Relaxed point defects in Mg2As2O7 (P21/c)

Each is one defect in a periodic cell, named by the atoms that it adds and removes. Nearby atoms may have rearranged, and its site needn't be the most stable one. Unless it was free, the lattice is the bulk crystal's, which may come from another functional.

One O vacancy (As16Mg16O55), relaxed in r2SCAN:
87
Lattice="-8.8864 0 -5.2864 1.4142 0 -10.5651 -2.1214 -10.1895 15.8477" pbc="T T T"
O -4.493 -0.002 -12.251
As -5.174 -1.109 -11.27
O -4.005 -1.921 -10.371
O -6.243 -0.407 -10.069
O -1.437 -0.408 -10.05
O -6.527 -3.104 -9.504
Mg -7.69 -1.646 -8.631
Mg -2.922 -1.648 -8.618
O -4.314 -3.079 -7.861
O -5.193 -0.037 -6.962
O -0.371 -0.005 -6.927
O -6.952 -2.126 -6.801
O -2.15 -2.084 -6.808
Mg -8.364 -3.372 -5.959
Mg -3.541 -3.421 -5.976
As -5.898 -1.117 -5.968
As -1.092 -1.104 -5.965
O 0.049 -1.952 -5.052
O -4.747 -1.948 -5.059
O -4.914 -4.648 -4.941
O -6.968 -0.411 -4.78
O -2.163 -0.414 -4.759
O -7.26 -3.156 -4.25
O -2.459 -3.126 -4.2
As -5.866 -3.93 -3.752
As -1.072 -3.936 -3.763
Mg -8.416 -1.631 -3.338
Mg -3.632 -1.629 -3.332
O -6.409 -5.513 -3.193
O -8.584 -7.059 -2.857
O -0.201 -3.156 -2.553
O -5.032 -3.102 -2.568
As -7.436 -6.223 -1.951
As -2.635 -6.217 -1.963
O -1.081 -0.044 -1.674
O -7.648 -2.1 -1.538
O -2.87 -2.102 -1.528
O -6.351 -7.186 -1.13
O -8.135 -5.123 -0.976
O -3.309 -5.101 -0.986
Mg -9.033 -3.429 -0.675
Mg -4.254 -3.436 -0.669
As -1.813 -1.117 -0.693
O -8.993 -8.183 -0.088
O -4.203 -8.183 -0.083
O -0.663 -1.958 0.22
O -0.707 -4.678 0.352
O -5.569 -4.637 0.378
Mg -0.863 -6.779 0.716
Mg -5.634 -6.715 0.703
As -8.162 -8.992 1.12
O -3.127 -3.139 1.061
O -6.743 -8.239 1.533
As -6.58 -3.949 1.542
As -1.733 -3.939 1.497
O -1.987 -8.24 1.576
O -7.092 -5.498 2.126
O -2.252 -5.529 2.071
O -9.161 -9.746 2.245
O -9.266 -7.025 2.43
O -4.476 -7.037 2.414
O -0.9 -3.122 2.696
Mg -5.752 -8.466 3.319
Mg -0.886 -8.54 3.321
As -3.316 -6.207 3.312
As -8.264 -6.027 3.453
O -2.253 -7.177 4.156
O -7.134 -7.115 4.157
O -4.005 -5.081 4.266
O -9.726 -8.171 5.217
O -4.917 -8.181 5.193
O -1.482 -4.647 5.66
Mg -6.32 -6.757 5.936
Mg -1.473 -6.733 5.987
As -8.87 -9.014 6.384
As -4.074 -9.006 6.383
O -7.479 -8.226 6.844
O -2.683 -8.215 6.835
O -3.005 -5.519 7.379
O -9.859 -9.756 7.529
O -5.064 -9.742 7.529
O -5.21 -7.037 7.697
Mg -6.397 -8.532 8.595
Mg -1.569 -8.5 8.586
O -2.979 -7.189 9.436
As -4.801 -9.016 11.682
O -5.791 -9.739 12.831
